Relaxed structures from a DFT study of interstitial Cl in amorphous In-Ga-Zn oxide (In:Ga:Zn = 10:1:1)

They can include metastable forms and reference structures, such as a clean host or a free molecule. Learned potentials proposed many of the starting structures, and made any amorphous part.

A periodic cell (Ga6In60O105Zn6), relaxed in HSE06:
177
Lattice="13.4252 0 0 0 13.4252 0 0 0 13.4252" pbc="T T T"
O 11.425 12.474 0.14
O 5.688 0.417 0.157
O 2.19 0.757 0.23
In 10.428 3.344 0.282
In 0.556 2.223 0.641
O 12.429 3.693 0.628
In 8.942 6.086 0.653
O 0.801 6.172 0.825
O 2.846 9.291 0.801
O 10.848 6.967 0.948
O 10.038 1.405 0.982
In 6.16 2.367 1.039
In 2.624 7.205 1.12
In 3.851 13.262 1.16
In 3.249 3.644 1.277
In 7.143 12.837 1.443
O 0.89 11.222 1.462
In 5.788 5.885 1.648
O 10.401 9.764 1.631
In 12.335 10.615 1.559
O 3.758 5.555 1.688
O 9.393 4.347 1.791
In 5.562 9.821 1.863
In 11.393 0.269 1.994
O 4.176 1.89 2.092
In 13.104 4.982 2.085
O 1.362 3.514 2.234
O 5.185 7.779 2.224
O 13.335 1.077 2.331
O 5.423 11.995 2.276
O 6.256 3.977 2.397
O 7.122 1.245 2.566
O 7.786 6.4 2.576
O 8.859 12.48 2.612
In 2.323 10.101 2.678
In 11.08 7.779 2.785
O 7.418 9.604 2.801
O 12.679 9.021 2.893
O 2.817 12.313 2.884
In 9.221 10.539 3.15
O 12.184 12.094 3.083
O 2.314 7.793 3.176
In 8.056 4.324 3.364
In 0.831 12.85 3.366
O 4.241 9.892 3.545
O 12.576 6.388 3.582
Ga 7.649 7.945 3.557
In 8.638 0.839 3.855
Zn 4.612 2.097 3.898
O 12.354 3.671 3.85
In 0.746 2.639 4.025
O 9.474 8.317 4.024
O 10.712 0.809 4.054
In 4.188 7.778 4.212
In 0.527 8.076 4.181
In 4.425 11.874 4.3
O 1.322 10.006 4.504
O 1.689 0.966 4.601
O 8.977 2.85 4.826
Zn 11.073 2.629 4.929
O 6.389 7.773 4.883
O 4.824 0.445 5.019
O 10.172 10.924 5.013
O 1.254 4.271 5.214
O 7.16 4.742 5.203
O 4.231 5.877 5.235
In 11.418 12.589 5.157
O 3.692 2.656 5.445
In 12.873 5.221 5.376
O 13.423 12.556 5.455
O 8.039 13.261 5.551
Ga 3.063 0.855 5.865
O 0.374 7.113 6.031
O 5.537 11.29 5.955
O 2.839 12.24 5.992
In 9.909 8.998 6.081
In 3.038 4.456 6.216
In 6.014 6.126 6.242
O 4.095 8.565 6.226
O 8.058 9.831 6.163
O 12.335 1.727 6.305
Ga 7.968 3.524 6.325
O 10.908 7.269 6.345
In 0.994 10.887 6.319
In 6.317 0.29 6.518
O 11.322 4.396 6.469
In 6.113 9.296 6.462
In 8.805 11.656 6.653
O 12.633 9.684 6.757
Ga 12.518 7.917 7.106
In 0.27 0.429 7.207
O 6.885 2.261 7.184
O 10.685 12.472 7.329
In 3.937 11.267 7.528
O 2.289 1.046 7.614
O 8.648 4.712 7.555
O 2.465 5.914 7.703
O 6.711 7.538 7.744
In 2.734 7.971 7.673
In 10.446 5.778 7.83
O 2.177 9.978 7.856
In 11.955 3.009 7.95
O 5.135 13.058 8.039
O 0.311 4.075 8.097
O 5.727 5.005 8.054
O 10.141 9.765 8.141
O 0.195 11.991 8.108
O 3.592 3.394 8.225
Zn 11.83 10.886 8.176
O 5.573 10.172 8.411
O 7.97 12.47 8.36
O 12.271 6.869 8.587
In 5.782 3.018 8.88
O 10.54 1.815 9.005
In 1.725 2.828 9.031
In 7.506 5.831 8.994
O 13.37 1.595 9.055
In 0.634 5.827 9.112
In 9.669 13.361 9.105
Zn 6.355 11.812 9.178
In 3.867 5.335 9.259
O 4.026 7.454 9.323
In 3.738 0.452 9.35
O 9.381 6.776 9.431
O 10.894 4.364 9.53
O 1.322 7.772 9.524
O 3.133 11.939 9.484
In 5.878 8.49 9.611
In 1.257 11.086 9.707
In 9.615 8.883 9.913
O 12.617 10.299 10.01
O 7.524 3.902 10.093
O 5.435 1.388 10.17
O 1.992 4.639 10.326
In 9.327 2.969 10.377
O 4.795 4.075 10.609
O 6.423 6.636 10.598
O 7.648 9.239 10.585
O 8.584 0.851 10.728
In 12.12 1.376 10.657
O 2.526 1.513 10.71
O 11.057 12.98 10.724
In 13.136 8.401 10.846
In 10.973 5.874 10.974
In 2.983 8.169 11.015
O 6.228 11.948 11.11
O 13.106 6.166 11.179
O 11.075 7.952 11.208
O 4.652 9.38 11.205
O 1.507 9.594 11.358
O 0.838 12.194 11.597
In 6.711 0.662 11.703
Zn 3.482 3.076 11.706
O 9.908 10.358 11.671
In 11.931 11.374 11.769
O 10.64 2.259 11.856
In 6.388 4.261 11.941
Ga 1.546 0.448 11.966
Zn 7.301 7.439 12.009
In 7.891 10.729 12.098
Ga 4.957 10.932 12.114
O 0.005 1.431 12.194
In 1.23 5.357 12.337
O 9.776 4.939 12.382
O 2.789 6.758 12.44
In 9.882 0.3 12.585
O 7.358 2.522 12.696
O 3.589 11.816 12.934
O 1.984 3.53 12.974
O 12.484 9.717 12.972
O 8.164 12.633 13.011
In 10.527 8.756 13.148
In 1.771 10.761 13.057
O 4.777 3.438 13.22
O 8.574 8.027 13.189
O 6.899 5.775 13.288
O 6.248 10.393 13.39
